Relaxed structures: Fm-3m BaF2(110) on P63/mmc BaAgSb(10-10)

5 cells of BaF2(110) on 3 of BaAgSb(10-10), with [1-11] along [1-21-3]; the film is strained by +2.5% and −2.5% in the plane and +0.1% along its normal. The learned potential PET-MAD placed the film on the substrate, for up to three pairs of terminations. DFT then relaxed up to 6 Å on each side of the interface, with the rest of the substrate held and the rest of the film rigid, and the same atoms of each slab alone.

The interface (36 Ag, 81 Ba, 90 F and 36 Sb atoms), relaxed in r2SCAN+rVV10:
243
Lattice="4.8441 9.2083 0 -9.6881 9.2083 0 0 0 60.48" pbc="T T F"
Ag -2.42 6.901 7.406
Ag 2.424 6.901 7.406
Ag -2.42 16.109 7.406
Sb -4.842 6.899 8.468
Sb 0.002 6.899 8.468
Sb -4.842 16.107 8.468
Ba -2.421 4.609 9.957
Ba 2.423 4.609 9.957
Ba -7.262 9.203 9.955
Ba -2.418 9.203 9.955
Ba 2.426 9.203 9.955
Ba -2.421 13.817 9.957
Sb 0.003 2.301 11.207
Sb -4.841 11.509 11.207
Sb 0.003 11.509 11.207
Ag -4.843 6.907 11.27
Ag 0.001 6.907 11.27
Ag -4.843 16.116 11.27
Ag -2.417 2.301 12.691
Sb -7.266 6.906 12.67
Sb -2.422 6.906 12.67
Sb 2.422 6.906 12.67
Ag -7.261 11.51 12.691
Ag -2.417 11.51 12.691
Ba 0 0 14.074
Ba -4.844 4.604 14.074
Ba 0 4.604 14.074
Ba -4.844 9.208 14.074
Ba 0 9.208 14.074
Ba -4.844 13.812 14.074
Sb -2.422 2.302 15.473
Ag -7.266 6.906 15.473
Ag -2.422 6.906 15.473
Ag 2.422 6.906 15.473
Sb -7.266 11.51 15.473
Sb -2.422 11.51 15.473
Ag 0 2.302 16.871
Sb -4.844 6.906 16.871
Sb 0 6.906 16.871
Ag -4.844 11.51 16.871
Ag 0 11.51 16.871
Sb -4.844 16.115 16.871
Ba -2.422 4.604 18.269
Ba 2.422 4.604 18.269
Ba -7.266 9.208 18.269
Ba -2.422 9.208 18.269
Ba 2.422 9.208 18.269
Ba -2.422 13.812 18.269
Sb 0 2.302 19.668
Ag -4.844 6.906 19.668
Ag 0 6.906 19.668
Sb -4.844 11.51 19.668
Sb 0 11.51 19.668
Ag -4.844 16.115 19.668
Ag -2.422 2.302 21.066
Sb -7.266 6.906 21.066
Sb -2.422 6.906 21.066
Sb 2.422 6.906 21.066
Ag -7.266 11.51 21.066
Ag -2.422 11.51 21.066
Ba 0 0 22.464
Ba -4.844 4.604 22.464
Ba 0 4.604 22.464
Ba -4.844 9.208 22.464
Ba 0 9.208 22.464
Ba -4.844 13.812 22.464
Sb -2.422 2.302 23.863
Ag -7.266 6.906 23.863
Ag -2.422 6.906 23.863
Ag 2.422 6.906 23.863
Sb -7.266 11.51 23.863
Sb -2.422 11.51 23.863
Ag 0 2.302 25.261
Sb -4.844 6.906 25.261
Sb 0 6.906 25.261
Ag -4.844 11.51 25.261
Ag 0 11.51 25.261
Sb -4.844 16.115 25.261
Ba -2.422 4.604 26.66
Ba 2.422 4.604 26.66
Ba -7.266 9.208 26.66
Ba -2.422 9.208 26.66
Ba 2.422 9.208 26.66
Ba -2.422 13.812 26.66
Sb -0.012 2.296 28.049
Sb -4.836 11.514 28.048
Ag -4.847 6.881 28.065
Ag 0.002 6.916 28.066
Sb 0 11.509 28.051
Ag -4.846 16.108 28.071
Ag -7.267 11.505 29.411
Sb -2.423 6.896 29.535
Sb 2.422 6.912 29.532
Ag -2.423 11.509 29.467
Ag 2.419 11.498 29.478
Sb -2.426 16.094 29.528
Ba -4.845 9.195 30.736
Ba -0.001 0.027 30.809
Ba -0.006 4.591 30.753
Ba 0.003 9.262 30.801
Ba -0.008 13.738 30.809
Ba -4.844 13.773 30.825
Sb -7.273 11.511 32.168
Sb -2.379 11.521 32.256
Sb 2.374 11.485 32.272
Ag -0.016 2.472 33.302
Ag -4.838 11.274 33.273
Ag -0.002 11.437 33.6
F 0.705 9.963 35.596
F -4.647 10.888 35.635
F -0.658 12.696 35.642
F -0.146 2.561 35.671
F -1.712 5.408 35.692
Ba -4.28 5.779 35.732
F 2.081 7.277 35.662
Ba -0.489 7.654 35.738
F -3.056 8.027 35.678
F -8.61 9.109 35.716
Ba 3.347 9.5 35.687
Ba -3.291 13.167 35.709
F -5.867 13.535 35.742
F -2.009 15.382 35.665
Ba -7.241 11.322 35.786
Ba 2.945 5.802 37.719
Ba -7.729 7.639 37.714
Ba -3.839 9.468 37.744
F 1.686 3.487 37.847
Ba -0.946 3.971 37.764
F -3.596 4.446 37.822
F 0.276 6.307 37.807
F -5.054 7.13 37.801
F 4.13 8.139 37.792
F -1.186 8.985 37.82
F -6.469 9.948 37.841
F 2.662 10.829 37.787
Ba 0.031 11.317 37.792
F -2.605 11.809 37.793
F -4.074 14.52 37.809
F -0.202 2.597 39.977
F -1.691 5.308 39.98
Ba -4.34 5.804 40.004
F 2.191 7.142 39.974
Ba -0.449 7.63 40.007
F -3.097 8.128 39.971
F -8.467 8.984 39.965
Ba 3.428 9.469 39.989
F 0.781 9.963 39.981
F -4.583 10.831 39.973
Ba -7.235 11.32 40.005
F -0.721 12.674 39.981
Ba -3.368 13.169 39.992
F -6.006 13.655 39.967
F -2.132 15.5 39.97
F 1.704 3.47 42.164
Ba -0.94 3.952 42.164
F -3.585 4.435 42.165
Ba 2.935 5.794 42.164
F 0.29 6.277 42.165
F -5.078 7.153 42.164
Ba -7.722 7.635 42.164
F 4.165 8.118 42.165
F -1.202 8.995 42.164
Ba -3.847 9.477 42.164
F -6.492 9.96 42.165
F 2.673 10.836 42.164
Ba 0.029 11.319 42.164
F -2.616 11.802 42.165
F -4.109 14.52 42.164
F -0.194 2.594 44.342
F -1.687 5.311 44.342
Ba -4.331 5.793 44.342
F 2.189 7.153 44.342
Ba -0.456 7.635 44.342
F -3.101 8.118 44.342
F -8.468 8.995 44.342
Ba 3.42 9.477 44.342
F 0.774 9.96 44.342
F -4.593 10.836 44.342
Ba -7.237 11.319 44.342
F -0.718 12.678 44.342
Ba -3.362 13.16 44.342
F -6.007 13.643 44.342
F -2.132 15.485 44.342
F 1.704 3.47 46.519
Ba -0.94 3.952 46.52
F -3.585 4.435 46.52
Ba 2.935 5.794 46.52
F 0.29 6.277 46.52
F -5.078 7.153 46.519
Ba -7.722 7.635 46.52
F 4.165 8.118 46.52
F -1.202 8.995 46.519
Ba -3.847 9.477 46.52
F -6.492 9.96 46.52
F 2.673 10.836 46.519
Ba 0.029 11.319 46.52
F -2.616 11.802 46.52
F -4.109 14.52 46.519
F -0.198 2.603 48.718
F -1.684 5.303 48.718
Ba -4.333 5.794 48.683
F 2.191 7.144 48.718
Ba -0.458 7.635 48.683
F -3.105 8.128 48.718
F -8.466 8.986 48.718
Ba 3.417 9.477 48.683
F 0.77 9.969 48.718
F -4.59 10.828 48.718
Ba -7.24 11.319 48.683
F -0.715 12.669 48.718
Ba -3.364 13.161 48.683
F -6.011 13.653 48.718
F -2.136 15.494 48.718
F 1.711 3.462 50.877
F -3.598 4.448 50.878
F 0.278 6.289 50.878
F -5.07 7.145 50.877
F 4.153 8.131 50.878
F -1.195 8.986 50.877
F -6.504 9.973 50.878
F 2.68 10.828 50.877
F -2.629 11.814 50.878
F -4.101 14.511 50.877
Ba -0.944 3.953 50.965
Ba 2.931 5.795 50.965
Ba -7.726 7.636 50.965
Ba -3.85 9.478 50.965
Ba 0.025 11.32 50.965
Ba -4.333 5.795 52.936
Ba -0.458 7.637 52.936
Ba 3.417 9.478 52.936
Ba -7.24 11.32 52.936
Ba -3.364 13.162 52.936
F -0.127 2.501 53.026
F -1.756 5.409 53.031
F 2.119 7.25 53.031
F -3.034 8.026 53.026
F -8.538 9.092 53.031
F 0.842 9.868 53.026
F -4.663 10.934 53.031
F -0.788 12.775 53.031
F -5.94 13.551 53.026
F -2.065 15.393 53.026

The strained slab of Fm-3m BaF2(110) alone (45 Ba and 90 F atoms), relaxed in r2SCAN+rVV10:
135
Lattice="4.8441 9.2083 0 -9.6881 9.2083 0 0 0 30.72" pbc="T T F"
F -0.133 2.487 6.678
F -1.762 5.393 6.671
F 2.115 7.236 6.671
F -3.038 8.009 6.677
F -8.543 9.077 6.67
F 0.836 9.852 6.675
F -4.668 10.92 6.671
F -0.793 12.761 6.672
F -5.946 13.536 6.675
F -2.07 15.376 6.673
Ba -4.337 5.779 6.766
Ba -0.461 7.62 6.765
Ba 3.412 9.464 6.766
Ba -7.245 11.306 6.766
Ba -3.369 13.146 6.765
Ba -0.949 3.938 8.739
Ba 2.927 5.78 8.737
Ba -7.731 7.62 8.734
Ba -3.855 9.463 8.737
Ba 0.02 11.305 8.738
F 1.707 3.449 8.827
F -3.602 4.433 8.828
F 0.274 6.272 8.825
F -5.076 7.131 8.825
F 4.15 8.115 8.825
F -1.199 8.973 8.826
F -6.509 9.956 8.825
F 2.674 10.814 8.827
F -2.633 11.799 8.826
F -4.106 14.498 8.825
F -0.203 2.589 10.987
F -1.688 5.287 10.987
Ba -4.34 5.779 11.02
F 2.186 7.131 10.988
Ba -0.463 7.622 11.021
F -3.109 8.113 10.987
F -8.471 8.973 10.99
Ba 3.413 9.463 11.021
F 0.764 9.957 10.987
F -4.595 10.813 10.988
Ba -7.244 11.304 11.021
F -0.72 12.656 10.988
Ba -3.37 13.146 11.021
F -6.016 13.639 10.987
F -2.141 15.481 10.986
F 1.699 3.455 13.184
Ba -0.945 3.938 13.184
F -3.59 4.421 13.184
Ba 2.93 5.779 13.184
F 0.285 6.263 13.184
F -5.082 7.139 13.184
Ba -7.727 7.621 13.184
F 4.16 8.104 13.184
F -1.207 8.98 13.184
Ba -3.851 9.463 13.184
F -6.497 9.946 13.184
F 2.668 10.822 13.184
Ba 0.024 11.304 13.184
F -2.621 11.787 13.184
F -4.114 14.505 13.184
F -0.199 2.579 15.362
F -1.692 5.297 15.361
Ba -4.336 5.779 15.362
F 2.184 7.139 15.361
Ba -0.461 7.621 15.362
F -3.106 8.104 15.362
F -8.473 8.98 15.361
Ba 3.415 9.463 15.362
F 0.769 9.946 15.362
F -4.598 10.822 15.361
Ba -7.242 11.304 15.362
F -0.723 12.664 15.361
Ba -3.367 13.146 15.362
F -6.012 13.629 15.362
F -2.137 15.471 15.362
F 1.699 3.455 17.539
Ba -0.945 3.938 17.539
F -3.59 4.421 17.54
Ba 2.93 5.779 17.539
F 0.285 6.263 17.54
F -5.082 7.139 17.539
Ba -7.727 7.621 17.539
F 4.16 8.104 17.54
F -1.207 8.98 17.539
Ba -3.851 9.463 17.539
F -6.497 9.946 17.54
F 2.668 10.822 17.539
Ba 0.024 11.304 17.539
F -2.621 11.787 17.54
F -4.114 14.505 17.539
F -0.203 2.588 19.738
F -1.689 5.288 19.738
Ba -4.338 5.779 19.703
F 2.186 7.13 19.738
Ba -0.463 7.621 19.703
F -3.11 8.113 19.738
F -8.47 8.972 19.738
Ba 3.413 9.463 19.703
F 0.765 9.955 19.738
F -4.595 10.813 19.738
Ba -7.244 11.305 19.703
F -0.72 12.655 19.738
Ba -3.369 13.146 19.703
F -6.016 13.638 19.738
F -2.141 15.48 19.738
F 1.707 3.447 21.897
F -3.602 4.433 21.898
F 0.273 6.275 21.898
F -5.075 7.13 21.897
F 4.148 8.117 21.898
F -1.2 8.972 21.897
F -6.509 9.958 21.898
F 2.675 10.814 21.897
F -2.634 11.8 21.898
F -4.106 14.497 21.897
Ba -0.949 3.939 21.985
Ba 2.926 5.78 21.985
Ba -7.73 7.622 21.985
Ba -3.855 9.464 21.985
Ba 0.02 11.305 21.985
F -0.132 2.487 24.045
Ba -4.338 5.781 23.956
Ba -0.463 7.622 23.956
F -3.039 8.012 24.045
Ba 3.412 9.464 23.956
F 0.837 9.854 24.045
Ba -7.244 11.306 23.956
Ba -3.369 13.147 23.956
F -5.945 13.537 24.045
F -2.07 15.379 24.045
F -1.761 5.394 24.05
F 2.114 7.236 24.05
F -8.543 9.078 24.05
F -4.668 10.919 24.05
F -0.793 12.761 24.05
